Relaxed crystal structures

Ga2ReN3 (P63/mmc), relaxed in r2SCAN:
{"group": "P6_3/mmc", "cell": {"a": 3.249, "c": 16.34}, "sites": [["Ga", "4e", 0, 0, 0.0763], ["Re", "2c", "1/3", "2/3", 0.25], ["N", "2d", "1/3", "2/3", 0.75], ["N", "4f", "1/3", "2/3", 0.1224]]}

Ga2ReN3 (Cmc21), relaxed in r2SCAN:
{"group": "Cmc2_1", "cell": {"a": 9.63, "b": 5.705, "c": 5.04}, "sites": [["Re", "4a", 0, 0.4048, 0], ["Ga", "8b", 0.3322, 0.3585, 0.0596], ["N", "4a", 0, 0.2634, 0.3945], ["N", "8b", 0.3332, 0.313, 0.442]]}

ReN (F-43m), relaxed in r2SCAN:
{"group": "F-43m", "cell": {"a": 4.584}, "sites": [["Re", "4a", 0, 0, 0], ["N", "4c", 0.25, 0.25, 0.25]]}

Ga2ReN3 (P3), relaxed in r2SCAN:
{"group": "P3", "cell": {"a": 5.493, "c": 30.918}, "sites": [["N", "3d", 0.3312, 0.0042, 0], ["Ga", "3d", 0.6648, -0.0014, 0.0217], ["N", "3d", 0.6652, -0.0011, 0.0848], ["Ga", "3d", 0.3332, 0.0005, 0.1059], ["N", "3d", 0.3333, 0.0002, 0.1687], ["Ga", "3d", 0.6666, -0.0001, 0.1899], ["N", "3d", 0.6666, 0, 0.2527], ["Ga", "3d", 0.3333, 0, 0.274], ["N", "3d", 0.3334, 0, 0.3368], ["Ga", "3d", 0.6667, 0, 0.358], ["N", "3d", 0.6669, 0, 0.4208], ["Ga", "3d", 0.3336, 0, 0.442], ["N", "3d", 0.3344, 0, 0.5049], ["Ga", "3d", 0.6684, 0, 0.5261], ["N", "3d", 0.6711, 0.0002, 0.589], ["Ga", "3d", 0.3373, -0.0003, 0.6108], ["N", "1a", 0, 0, 0.6719], ["N", "3d", 0.4803, -0.0003, 0.6716], ["Re", "1b", "1/3", "2/3", 0.7126], ["Re", "3d", 0.8408, 0.6677, 0.7134], ["N", "1b", "1/3", "2/3", 0.7803], ["N", "3d", 0.8329, 0.6678, 0.7805], ["Re", "1a", 0, 0, 0.8222], ["Re", "3d", 0.4997, 0.0004, 0.8218], ["N", "1a", 0, 0, 0.8897], ["N", "3d", 0.507, -0.0007, 0.8893], ["Re", "1b", "1/3", "2/3", 0.9299], ["Re", "3d", 0.8129, 0.6665, 0.931]]}

Ga2ReN3 (Cm), relaxed in r2SCAN:
{"group": "Cm", "cell": {"a": 173.683, "b": 3.109, "c": 3.301, "beta": 89.59}, "sites": [["Re", "2a", 0, 0, 0], ["Re", "2a", 0.5121, 0, 0.3678], ["Re", "2a", 0.0247, 0, 0.6638], ["Re", "2a", 0.5373, 0, 0.9632], ["Re", "2a", 0.0499, 0, 1.2684], ["Re", "2a", 0.5625, 0, -0.43], ["Re", "2a", 0.0752, 0, -0.1281], ["Re", "2a", 0.5877, 0, 0.1752], ["Re", "2a", 0.1003, 0, 0.4774], ["Re", "2a", 0.6129, 0, 0.7821], ["Re", "2a", 0.1256, 0, 0.0838], ["Re", "2a", 0.6382, 0, 0.3826], ["Re", "2a", 0.1506, 0, 0.6865], ["N", "2a", 0.5061, 0, 0.8549], ["N", "2a", 0.0186, 0, 1.1547], ["N", "2a", 0.5312, 0, 0.4543], ["N", "2a", 0.0438, 0, 0.7578], ["N", "2a", 0.5565, 0, 0.061], ["N", "2a", 0.0691, 0, 0.3624], ["N", "2a", 0.5817, 0, 0.6654], ["N", "2a", 0.0942, 0, -0.0323], ["N", "2a", 0.6069, 0, 0.2722], ["N", "2a", 0.1195, 0, 0.5747], ["N", "2a", 0.6321, 0, 0.8731], ["N", "2a", 0.1448, 0, 0.1759], ["Ga", "2a", 0.6649, 0, 0.1088], ["Ga", "2a", 0.1777, 0, 0.6032], ["Ga", "2a", 0.6905, 0, 0.0983], ["Ga", "2a", 0.2034, 0, 0.5935], ["Ga", "2a", 0.7162, 0, 0.0886], ["Ga", "2a", 0.2291, 0, 0.5838], ["Ga", "2a", 0.7419, 0, 0.079], ["Ga", "2a", 0.2547, 0, 0.5741], ["Ga", "2a", 0.7676, 0, 0.0693], ["Ga", "2a", 0.2804, 0, 0.5644], ["Ga", "2a", 0.7932, 0, 0.0595], ["Ga", "2a", 0.3061, 0, 0.5547], ["Ga", "2a", 0.8189, 0, 0.0498], ["Ga", "2a", 0.3318, 0, 0.5449], ["Ga", "2a", 0.8446, 0, 0.0401], ["Ga", "2a", 0.3574, 0, 0.5352], ["Ga", "2a", 0.8703, 0, 0.0303], ["Ga", "2a", 0.3831, 0, 0.5255], ["Ga", "2a", 0.8959, 0, 0.0206], ["Ga", "2a", 0.4088, 0, 0.5157], ["Ga", "2a", 0.9216, 0, 0.0108], ["Ga", "2a", 0.4345, 0, 0.506], ["Ga", "2a", 0.9473, 0, 0.0011], ["Ga", "2a", 0.4601, 0, 0.4962], ["Ga", "2a", 0.973, 0, -0.0086], ["Ga", "2a", 0.4858, 0, 0.4883], ["N", "2a", 0.6586, 0, 0.6076], ["N", "2a", 0.1715, 0, 0.1055], ["N", "2a", 0.6843, 0, 0.6006], ["N", "2a", 0.1972, 0, 0.0958], ["N", "2a", 0.71, 0, 0.591], ["N", "2a", 0.2229, 0, 0.0861], ["N", "2a", 0.7357, 0, 0.5813], ["N", "2a", 0.2485, 0, 0.0765], ["N", "2a", 0.7614, 0, 0.5716], ["N", "2a", 0.2742, 0, 0.0668], ["N", "2a", 0.787, 0, 0.5619], ["N", "2a", 0.2999, 0, 0.057], ["N", "2a", 0.8127, 0, 0.5522], ["N", "2a", 0.3256, 0, 0.0473], ["N", "2a", 0.8384, 0, 0.5424], ["N", "2a", 0.3512, 0, 0.0376], ["N", "2a", 0.8641, 0, 0.5327], ["N", "2a", 0.3769, 0, 0.0278], ["N", "2a", 0.8897, 0, 0.5229], ["N", "2a", 0.4026, 0, 0.0181], ["N", "2a", 0.9154, 0, 0.5132], ["N", "2a", 0.4283, 0, 0.0083], ["N", "2a", 0.9411, 0, 0.5034], ["N", "2a", 0.4539, 0, -0.0014], ["N", "2a", 0.9668, 0, 0.4937], ["N", "2a", 0.4796, 0, -0.0106], ["N", "2a", 0.9925, 0, 0.49]]}

Ga2ReN3 (Pmc21), relaxed in r2SCAN:
{"group": "Pmc2_1", "cell": {"a": 3.089, "b": 16.639, "c": 5.275}, "sites": [["Ga", "2a", 0, 0.0564, 0], ["Ga", "2a", 0, 0.2743, 0.4966], ["Ga", "2b", 0.5, 0.11, 0.4996], ["Ga", "2b", 0.5, 0.2244, 0.999], ["Re", "2a", 0, 0.4046, 0.0242], ["Re", "2b", 0.5, 0.4586, 0.6572], ["N", "2a", 0, 0.0533, 0.6278], ["N", "2a", 0, 0.2813, 0.1307], ["N", "2a", 0, 0.3784, 0.6555], ["N", "2b", 0.5, 0.1138, 0.1276], ["N", "2b", 0.5, 0.2193, 0.6288], ["N", "2b", 0.5, 0.4286, 0.2704]]}
